Relaxed structures from a DFT study of randomly placed interstitial N atoms in NiSi2 (Fm-3m); 5.8 per 100 lattice sites

They can include metastable forms, forms that only their symmetry keeps from distorting, and reference structures, such as a clean host or a free molecule. Many lattices were held, and may come from another functional. Learned potentials proposed many of the starting structures, and made any amorphous part.

A periodic cell (12 N, 69 Ni and 138 Si atoms), relaxed in PBEsol with the lattice free:
219
Lattice="5.4651 -8.2514 8.153 -10.9934 -8.2894 -2.7137 8.2049 -8.2346 -10.859" pbc="T T T"
Si -1.456 -15.38 -12.165
Ni -2.756 -13.921 -10.917
Ni 2.694 -13.709 -10.753
Ni 5.433 -10.852 -10.817
Ni 0.005 -16.554 -10.73
Si -1.403 -12.494 -9.655
Si 1.13 -12.487 -9.626
Si -1.404 -17.899 -9.451
Si -1.376 -15.164 -9.476
Si 4.146 -15.126 -9.507
Si 6.84 -12.204 -9.527
Si 1.348 -17.869 -9.418
Si 1.392 -15.173 -9.416
Si -4.113 -15.14 -9.444
Si 4.154 -12.307 -9.433
Si 6.84 -9.622 -9.436
Si 4.134 -9.53 -9.417
N 1.563 -10.941 -9.107
Ni 5.734 -13.755 -8.367
Ni -2.739 -11.246 -8.348
Ni -0.048 -19.309 -8.168
Ni -2.759 -16.502 -8.113
Ni 2.76 -16.509 -8.084
Ni -5.524 -13.812 -8.073
Ni 0.011 -13.778 -8.112
Ni 8.218 -10.924 -8.069
Ni 5.55 -8.154 -8.107
Ni 2.955 -10.926 -7.878
N 4.427 -13.78 -7.054
Si -1.223 -9.927 -7.01
Si 6.877 -15.167 -6.875
Si -4.208 -9.908 -6.946
Si 1.288 -20.637 -6.765
Si -1.394 -17.904 -6.795
Si 1.306 -17.906 -6.824
Si 4.097 -17.913 -6.755
Si -4.157 -15.159 -6.766
Si -1.385 -15.139 -6.766
Si -6.882 -12.367 -6.792
Si -4.128 -12.433 -6.813
Si -1.39 -12.443 -6.79
Si 6.882 -12.356 -6.825
Si 9.507 -12.348 -6.792
Si 6.863 -9.579 -6.761
Si 4.154 -6.848 -6.774
Si 4.085 -20.658 -6.664
Si 1.342 -15.116 -6.708
Si 1.39 -12.42 -6.672
Si 1.461 -9.573 -6.712
Si 4.217 -9.503 -6.727
Si 3.851 -15.272 -6.498
Si 3.928 -12.273 -6.467
N -2.697 -9.475 -6.263
Ni 5.481 -16.478 -5.453
Ni 8.165 -13.796 -5.46
Ni -5.547 -10.999 -5.465
Ni 2.62 -19.26 -5.443
Ni -0.008 -16.544 -5.435
Ni -2.797 -13.794 -5.431
Ni 0.03 -11.01 -5.406
Ni 5.516 -10.977 -5.415
Ni 2.843 -8.122 -5.402
Ni 2.541 -13.801 -5.139
Ni -2.755 -8.338 -4.79
Si 4.034 -17.79 -4.157
Si 1.55 -17.633 -4.16
Si 12.071 -14.841 -4.239
Si 9.465 -12.301 -4.162
Si 1.447 -9.505 -4.185
Si 1.265 -20.696 -4.104
Si 3.932 -20.705 -4.12
Si -1.337 -18.06 -4.135
Si 6.849 -17.829 -4.104
Si -3.882 -15.386 -4.15
Si -1.371 -15.19 -4.065
Si 6.839 -15.127 -4.107
Si 9.53 -15.107 -4.115
Si -4.28 -12.444 -4.113
Si -1.486 -12.415 -4.065
Si 6.87 -12.356 -4.13
Si -6.969 -12.329 -4.12
Si 4.126 -9.564 -4.084
Si 6.825 -9.568 -4.077
Si 1.424 -6.762 -4.139
Si 1.269 -4.178 -4.137
Si 9.633 -17.714 -4.037
Si 4.192 -15.036 -4.024
Si 1.242 -12.372 -3.973
Si 4.071 -12.366 -4.022
Si -6.86 -9.619 -4.026
Si -1.427 -6.765 -3.959
Si 4.109 -6.802 -3.986
Si 6.525 -20.889 -3.931
Si 1.258 -15.136 -3.909
Si -1.275 -9.86 -3.877
Si -4.307 -9.739 -3.885
Si -4.251 -6.915 -3.862
Ni 5.246 -19.24 -2.953
N 12.536 -15.528 -2.771
Ni 5.58 -13.676 -2.77
Ni 10.705 -13.57 -2.788
Ni -8.3 -10.986 -2.767
Ni 2.7 -10.935 -2.787
Ni 8.166 -10.938 -2.815
Ni 0.113 -7.922 -2.788
Ni 2.702 -5.347 -2.789
Ni -0.206 -19.586 -2.695
Ni -2.493 -16.752 -2.695
Ni 8.191 -16.441 -2.658
Ni 2.939 -16.29 -2.659
Ni -0.168 -13.752 -2.674
Ni -5.822 -13.617 -2.695
Ni -2.985 -11.216 -2.658
Ni 5.476 -8.206 -2.667
N 0.886 -18.069 -2.649
N -4.341 -14.749 -2.644
Ni -2.961 -5.452 -2.644
Ni -5.603 -8.288 -2.522
N -0.472 -9.683 -2.269
Si 6.569 -17.703 -1.616
Si 4.352 -9.839 -1.51
Si 1.175 -9.75 -1.49
Si 1.302 -20.812 -1.401
Si 4.094 -17.899 -1.405
Si 9.564 -15.102 -1.358
Si 1.365 -15.043 -1.357
Si 6.969 -12.432 -1.431
Si 9.438 -12.371 -1.393
Si 1.264 -12.337 -1.386
Si 4.181 -12.329 -1.421
Si 6.951 -9.639 -1.369
Si -1.452 -6.801 -1.378
Si 3.948 -6.783 -1.384
Si 1.299 -6.631 -1.412
Si 1.294 -4.112 -1.423
Si 1.15 -1.69 -1.384
Si -1.291 -18.06 -1.287
Si -1.336 -15.221 -1.294
Si 6.817 -15.1 -1.33
Si 4.228 -14.989 -1.327
Si 12.086 -14.889 -1.273
Si -4.327 -12.497 -1.277
Si -1.52 -12.497 -1.308
Si -7.034 -12.324 -1.337
Si -6.955 -9.708 -1.295
Si -4.229 -9.714 -1.307
Si -4.203 -6.885 -1.256
Si -1.608 -4.117 -1.343
Si 1.66 -17.633 -1.199
Si -3.861 -15.455 -1.173
Si -9.561 -9.712 -1.247
Si -6.937 -6.93 -1.224
Si -4.169 -4.014 -1.242
Si -1.73 -10.021 -1.1
Ni 2.74 -13.536 -0.199
Ni 5.75 -11.149 -0.068
Ni 2.314 -8.099 -0.124
Ni -0.132 -5.341 -0.076
Ni 8.204 -13.847 0.016
N 3.675 -9.324 -0.042
Ni -2.748 -8.313 -0.05
Ni 0.15 -0.361 -0.01
Ni 0.088 -16.521 0.059
Ni 5.45 -16.511 0.078
Ni -2.825 -13.791 0.052
Ni -0.129 -11.157 0.123
Ni -5.548 -11.007 0.103
N -6.985 -13.879 0.813
N 2.683 -14.835 1.138
Si -1.327 -6.936 1.236
Si -1.396 -17.904 1.302
Si -1.288 -15.083 1.329
Si 4.189 -12.389 1.259
Si 1.269 -9.689 1.295
Si 6.975 -9.698 1.294
Si 1.181 -6.796 1.269
Si 3.917 -6.835 1.324
Si 1.249 -4.03 1.276
Si 6.849 -15.151 1.369
Si -1.434 -12.47 1.421
Si 6.897 -12.486 1.356
Si 9.527 -12.486 1.418
Si -4.124 -12.426 1.442
Si 1.35 -12.393 1.363
Si 4.361 -9.902 1.402
Si -1.397 -9.668 1.409
Si -4.113 -9.638 1.405
Si -4.054 -15.144 1.453
Si -6.689 -12.349 1.539
Si 4.164 -15.438 1.715
Si 1.227 -15.428 1.784
Ni 2.43 -5.433 2.527
N -3.774 -17.711 2.559
Ni 2.758 -11.014 2.61
Ni -0.011 -8.303 2.637
Ni -2.502 -16.38 2.655
Ni 5.439 -13.769 2.651
Ni 8.186 -11.067 2.706
Ni 5.481 -8.34 2.651
Ni -0.012 -13.74 2.774
Ni -2.744 -11.04 2.781
Ni -5.325 -13.816 2.935
Si 6.524 -9.984 3.842
Si -1.618 -12.668 4.009
Si 3.901 -12.537 3.981
Si 1.347 -12.296 4.034
Si 4.022 -9.691 4.03
Si 1.436 -9.573 3.967
Si 1.294 -6.891 3.979
Si -4.094 -15.377 4.148
Si -1.344 -9.597 4.057
Si -1.41 -15.177 4.178
Si 4.465 -7.075 4.25
Ni 5.174 -11.281 5.331
Ni 2.784 -8.193 5.338
Ni 0.216 -10.744 5.442
Ni -2.966 -14.004 5.545
N -0.893 -12.231 5.482
Si 4.064 -9.721 6.719

A periodic cell (12 N, 69 Ni and 138 Si atoms), relaxed in PBEsol with the lattice free:
219
Lattice="8.0512 8.1625 -5.4146 -11.025 8.3018 -2.9331 0.12 8.1305 13.6688" pbc="T T T"
Si -4.125 14.66 -7.181
Si -1.655 15.005 -6.964
Si 1.278 12.407 -6.728
Ni -2.713 13.184 -5.786
N -4.821 15.012 -5.668
Ni 0.087 10.933 -5.209
Si 6.385 9.372 -4.32
Si -6.939 12.381 -4.276
Si -1.525 14.801 -4.324
Si 0.978 14.908 -4.311
Si 3.844 6.886 -4.157
Si -4.213 9.564 -4.197
Si -4.199 12.176 -4.21
Si -4.031 14.652 -4.202
Si -1.407 9.519 -4.095
Si -6.846 9.588 -4.11
Si 3.854 9.574 -4.132
Si -1.452 12.186 -4.134
Si 3.94 12.314 -4.074
Si 1.283 9.53 -3.987
Si 1.343 12.319 -4.035
Ni -2.834 16.187 -2.965
Ni -5.585 13.652 -2.854
Ni 5.13 8.248 -2.754
Ni -2.868 10.839 -2.813
Ni -0.091 13.598 -2.77
Ni 2.611 5.441 -2.721
Ni -0.051 8.133 -2.686
Ni -5.477 8.277 -2.723
Ni 2.621 10.94 -2.684
Ni -8.048 11.02 -2.674
Si -4.253 17.667 -1.749
Si -1.566 17.669 -1.59
Si -4.231 4.224 -1.474
Si -9.658 9.589 -1.503
Si -4.265 12.181 -1.514
Si -1.444 12.182 -1.517
Si -1.486 14.936 -1.522
Si -4.21 14.973 -1.518
Si -1.516 4.195 -1.441
Si -6.83 6.928 -1.405
Si -4.121 6.948 -1.364
Si 6.811 9.365 -1.402
Si -1.441 9.544 -1.448
Si -6.884 9.571 -1.392
Si 4.001 9.566 -1.352
Si 4.094 12.24 -1.411
Si 1.275 12.284 -1.368
Si 1.307 14.945 -1.367
Si -1.408 6.816 -1.346
Si 1.321 6.823 -1.327
Si 3.994 6.792 -1.307
Si 1.31 9.526 -1.339
Si -4.149 9.573 -1.319
Si -6.846 12.378 -1.342
Si 1.549 4.131 -1.105
Ni -3.055 19.144 -0.481
Ni -8.424 8.182 -0.252
Ni 5.616 10.886 -0.259
Ni -2.858 13.425 -0.27
Ni -3.019 2.785 -0.248
Ni -5.583 16.41 -0.207
Ni -0.112 10.889 -0.073
Ni -8.244 13.823 -0.118
Ni -0.168 16.328 -0.139
Ni -0.006 5.448 0.018
Ni -5.408 5.616 0.027
Ni -2.714 8.247 -0.01
Ni -5.541 10.904 0.042
Ni 2.712 13.538 0.003
Ni 2.643 8.193 0.078
Si -1.739 20.752 0.936
Si -4.336 14.831 0.988
Si -1.395 14.795 1.028
Si -1.697 17.746 0.96
Si -1.59 4.208 1.091
Si -7.151 9.715 1.135
Si -4.334 17.915 1.098
N -0.927 19.271 1.143
N 4.512 10.854 1.236
Si 6.753 12.31 1.204
Si 1.33 14.971 1.233
Si 1.314 17.495 1.214
Si 4.093 6.776 1.347
Si -1.364 6.87 1.336
Si -9.597 9.586 1.253
Si 1.249 12.212 1.305
Si -4.18 12.287 1.337
Si -1.467 12.265 1.257
Si -9.543 12.425 1.258
Si -6.907 12.403 1.273
Si 4.112 14.902 1.311
Si -6.938 15.154 1.261
Si 1.326 6.801 1.425
Si -4.034 6.895 1.419
Si -4.096 9.596 1.406
Si -1.434 9.596 1.383
Si 1.225 9.56 1.361
Si 1.476 4.125 1.455
Si 3.804 9.364 1.638
Si 3.796 12.346 1.598
N -1.077 2.702 1.661
N -2.874 15.363 1.694
N -6.736 8.23 1.862
Ni -0.059 13.664 2.521
Ni -2.987 21.896 2.503
Ni -5.598 13.777 2.589
Ni 2.811 16.183 2.632
Ni -2.633 5.476 2.677
Ni -0.07 8.213 2.735
Ni -8.208 11.036 2.679
Ni -2.757 11.006 2.741
Ni 5.424 13.567 2.699
Ni -2.97 16.924 2.742
N 0.561 17.828 2.797
Ni -0.033 19.651 2.753
Ni 0.294 2.72 2.909
Ni 2.377 10.91 2.893
Ni -5.234 8.238 2.973
Si -0.978 17.408 3.649
Si -4.561 20.758 3.639
Si -9.62 12.482 3.852
Si 1.349 14.904 3.942
Si -1.347 15.043 3.87
Si -6.889 15.205 3.943
Si -4.246 15.291 3.937
Si -6.989 17.923 3.929
Si -1.383 20.811 3.942
Si -1.181 4.182 4.012
Si 6.736 12.158 3.973
Si -4.228 12.432 3.978
Si -1.427 12.396 4.01
Si -4.482 18.004 4.046
Si -3.975 6.78 4.115
Si -1.336 6.834 4.09
Si 1.403 6.908 4.092
Si 3.969 9.533 4.076
Si -1.419 9.611 4.097
Si -6.824 9.671 4.053
Si 1.148 12.339 4.112
Si 3.907 12.27 4.069
Si -6.87 12.376 4.057
Si 4.059 14.896 4.06
Si 6.717 14.949 4.106
Si 1.216 9.519 4.21
Si -4.056 9.689 4.202
Si 1.565 17.465 4.206
Si 3.976 17.582 4.174
Ni -2.341 18.856 4.538
N -4.109 19.601 4.891
Ni -2.823 13.956 5.106
Ni 5.262 10.929 5.332
Ni -8.209 13.877 5.273
Ni 0.086 16.197 5.349
Ni 0.115 5.593 5.441
Ni 2.61 13.668 5.39
Ni -5.642 16.565 5.419
Ni 2.586 19.132 5.423
Ni -2.656 8.208 5.482
Ni 2.732 8.247 5.516
Ni -0.106 10.946 5.515
Ni -5.535 11.022 5.502
Ni 5.287 16.226 5.495
Ni 0.023 21.87 5.581
N -2.778 12.545 6.323
Si -1.73 17.439 6.267
Si -1.3 20.192 6.391
Si -6.941 18.06 6.529
Si -4.282 20.312 6.535
Si 3.983 12.371 6.7
Si -6.8 12.58 6.708
Si -1.384 15.008 6.687
Si -4.157 15.107 6.658
Si -9.548 15.168 6.721
Si 1.159 17.837 6.699
N -0.529 18.631 6.745
Si -1.279 6.831 6.818
Si -4.092 9.558 6.794
Si 1.335 9.6 6.814
Si 1.267 12.381 6.766
Si 1.285 14.996 6.81
Si 3.903 15.003 6.843
Si 6.704 14.988 6.814
Si -6.801 15.086 6.817
Si 3.9 17.679 6.756
Si 1.439 6.874 6.871
Si -1.391 9.517 6.906
Si -4.149 17.606 6.871
Si -4.251 12.074 7.034
Si -1.326 12.067 7.06
N -8.455 17.503 7.09
Ni 2.678 11.139 8.03
Ni -5.513 19.089 8.045
Ni -0.099 13.676 8.141
Ni 5.28 13.694 8.138
Ni -5.303 13.756 8.145
Ni 2.56 16.396 8.148
Ni 0.036 8.177 8.215
Ni -2.677 16.371 8.155
Ni 8.044 16.221 8.254
Ni -2.783 10.731 8.362
Ni -8.142 16.192 8.387
Si 1.169 9.84 9.314
Si -1.477 12.334 9.535
Si 1.296 12.358 9.523
Si -9.646 15.012 9.488
Si -1.368 15.036 9.539
Si 1.346 14.956 9.546
Si -4.027 15.065 9.54
Si -1.403 9.409 9.592
Si -4.072 12.31 9.555
Si 4.124 12.272 9.588
Si -6.711 12.458 9.563
Si -6.674 15.003 9.583
Si -9.31 17.62 9.759
Ni -0.242 10.951 10.746
Ni -2.743 13.728 10.912
N 1.08 10.748 12.044
Si -1.422 9.496 12.216
